Relaxed structures: NaTa0.25Sb0.75O3/PbTi0.5Ge0.5O3 on NdGaO3(001)

Each layer is strained to the substrate's lattice, and an alloy is one ordered cell. In a superlattice, the layers' middles were held while the interfaces relaxed.

Bulk PbTi0.5Ge0.5O3, strained in its (001) plane, started from a⁻a⁻c⁻ tilts (PbTi0.5Ge0.5O3), relaxed in r2SCAN:
{"group": "C2/m", "cell": {"a": 9.528, "b": 5.47, "c": 5.47, "beta": 125.04}, "sites": [["Ge", "2b", 0, 0.5, 0], ["O", "4i", 0.2459, 0.5, 0.2459], ["O", "8j", 0, 0.254, 0.7541], ["Pb", "4i", 0.25, 0, 0.2501], ["Ti", "2c", 0, 0, 0.5]]}

A superlattice of the two layers (7 Ge, 11 Na, 72 O, 13 Pb, 8 Sb, 3 Ta and 6 Ti atoms), relaxed in r2SCAN:
120
Lattice="5.47 0 0 0 5.47 0 -0.0078 0.0323 46.4994" pbc="T T T"
Ta 5.459 0.004 0.058
Ge 2.715 2.734 0.072
O 4.047 1.391 0.159
O 4.086 4.07 0.15
O 0.342 0.051 1.943
Na 5.464 2.645 1.862
O 2.354 2.824 1.899
Na 2.723 5.343 1.862
O 3.843 1.106 3.518
O 4.368 3.846 3.54
Sb 2.74 2.734 3.821
Sb 5.458 5.47 3.868
O 1.117 1.607 4.147
O 1.611 4.341 4.163
Na 2.705 0.178 5.762
O 3.186 2.624 5.759
Na 0.035 2.901 5.76
O 5.054 5.397 5.773
O 1.166 1.579 7.4
O 1.569 4.31 7.393
Ta 5.467 0.012 7.69
Sb 2.732 2.747 7.69
O 3.895 1.183 7.987
O 4.298 3.915 7.981
O 0.409 0.094 9.619
Na 5.425 2.581 9.61
O 2.263 2.867 9.616
Na 2.756 5.312 9.606
O 3.859 1.155 11.188
O 4.336 3.887 11.204
Sb 5.466 0.018 11.535
Sb 2.731 2.753 11.535
O 1.125 1.618 11.867
O 1.603 4.35 11.883
Na 2.706 0.193 13.465
O 3.198 2.639 13.455
Na 0.036 2.924 13.461
O 5.053 5.411 13.452
O 1.159 1.592 15.081
O 1.57 4.325 15.108
Ta 5.457 0.029 15.374
Sb 2.732 2.755 15.374
O 3.879 1.181 15.655
O 4.302 3.917 15.669
O 0.358 0.146 17.304
Na 5.441 2.62 17.304
O 2.295 2.817 17.299
Na 2.733 5.334 17.286
O 4.328 3.901 18.925
O 3.832 1.149 18.958
Sb 5.464 0.034 19.22
Sb 2.717 2.761 19.227
O 1.624 4.4 19.376
O 1.083 1.677 19.536
O 3.029 2.808 21.181
O 5.282 5.413 21.166
Pb 2.724 0.043 21.358
Na 5.454 2.816 21.395
O 1.39 1.44 23.023
O 1.409 4.116 23.045
Ti 5.456 0.046 23.137
Ge 2.741 2.775 23.121
O 4.084 1.424 23.2
O 4.077 4.122 23.236
O 2.66 2.756 25.04
Pb 5.461 2.779 25.043
O 0.075 0.043 25.095
Pb 2.737 0.026 25.092
Ge 0.001 0.034 27.014
O 4.129 1.38 26.985
Ti 2.717 2.762 27.008
O 1.347 4.162 27.041
O 4.126 4.163 26.974
O 1.347 1.378 27.053
O 5.441 0.03 28.926
Pb 2.731 0.026 28.958
O 2.753 2.773 28.988
Pb 5.455 2.767 28.951
Ti 5.462 0.032 30.899
O 1.381 1.423 30.895
O 4.072 1.422 30.903
Ge 2.727 2.767 30.899
O 1.382 4.113 30.895
O 4.073 4.112 30.902
Pb 2.727 0.032 32.849
O 2.722 2.767 32.817
Pb 5.462 2.767 32.849
O -0.002 0.032 32.881
Ge 5.462 0.032 34.799
O 1.337 1.378 34.803
O 4.116 1.377 34.795
Ti 2.727 2.767 34.799
O 1.338 4.158 34.803
O 4.117 4.157 34.795
Pb 2.727 0.032 36.749
O 5.457 0.032 36.717
Pb 5.462 2.767 36.749
O 2.733 2.767 36.781
Ti -0.003 0.037 38.69
O 1.379 1.424 38.679
O 4.073 1.424 38.715
Ge 2.726 2.769 38.702
O 1.38 4.116 38.678
O 4.072 4.117 38.715
Pb 0.01 2.768 40.636
O 2.677 2.781 40.614
Pb 2.727 5.487 40.636
O 0.042 0.041 40.678
O 4.116 1.392 42.537
O 4.107 4.176 42.539
Ge 5.456 0.037 42.582
Ti 2.757 2.762 42.622
O 1.327 1.392 42.655
O 1.331 4.174 42.66
O 5.346 0.057 44.507
Pb 0.017 2.761 44.516
Pb 2.699 5.481 44.516
O 2.853 2.786 44.58
O 1.359 1.464 46.34
O 1.403 4.144 46.333
